Relaxed structures from a DFT study of a free-standing (100) film of 5 cation layers cut from cubic (fluorite, Fm-3m) CeO2; bare

They can include metastable forms, forms that only their symmetry keeps from distorting, and reference structures, such as a clean host or a free molecule. Many lattices were held, and may come from another functional. Learned potentials proposed many of the starting structures, and made any amorphous part.

A film (10 Ce and 20 O atoms), relaxed in r2SCAN+rVV10:
30
Lattice="5.4268 0 0 0 5.4268 0 0 0 27" pbc="T T F"
O 4.074 1.359 7.012
O 1.361 4.072 7.012
Ce 0.002 0.001 8.026
Ce 2.715 2.714 8.026
O 1.359 1.357 9.16
O 4.072 4.07 9.16
O 4.072 1.356 9.615
O 1.358 4.07 9.615
Ce 0.002 2.712 10.774
Ce 2.716 5.426 10.774
O 1.359 1.355 12.004
O 4.072 4.068 12.004
O 4.072 1.355 12.267
O 1.359 4.068 12.267
Ce 2.715 2.71 13.5
Ce 0.002 5.424 13.5
O 1.358 1.353 14.733
O 4.072 4.067 14.733
O 4.071 1.353 14.995
O 1.358 4.066 14.995
Ce 0.001 2.709 16.225
Ce 2.714 5.422 16.225
O 1.357 1.351 17.385
O 4.07 4.065 17.385
O 4.069 1.351 17.84
O 1.356 4.064 17.84
Ce 2.711 2.706 18.973
Ce 5.424 5.42 18.973
O 1.347 1.344 19.988
O 4.06 4.057 19.988

A film (10 Ce and 20 O atoms), relaxed in r2SCAN+rVV10:
30
Lattice="5.4268 0 0 0 5.4268 0 0 0 26.9" pbc="T T F"
O 4.685 1.977 7.023
O 3.421 4.697 7.029
Ce 5.204 0.158 7.967
Ce 2.924 2.868 7.977
O 1.304 1.357 9.166
O 1.422 4.066 9.237
O 3.989 1.382 9.434
O 4.169 4.094 9.401
Ce 2.673 0.002 10.667
Ce 0.051 2.724 10.665
O 1.371 1.366 11.947
O 1.351 4.079 12.045
O 4.062 4.07 12.016
O 4.084 1.358 12.103
Ce 5.413 0.004 13.387
Ce 2.736 2.719 13.385
O 1.36 1.361 14.634
O 4.076 4.074 14.668
O 1.362 4.074 14.836
O 4.074 1.361 14.855
Ce 2.716 0.003 16.108
Ce 0.008 2.72 16.107
O 1.363 1.362 17.271
O 4.076 4.076 17.285
O 4.076 1.362 17.714
O 1.362 4.075 17.706
Ce 0.003 0.002 18.854
Ce 2.72 2.719 18.854
O 1.36 1.356 19.868
O 4.073 4.07 19.877
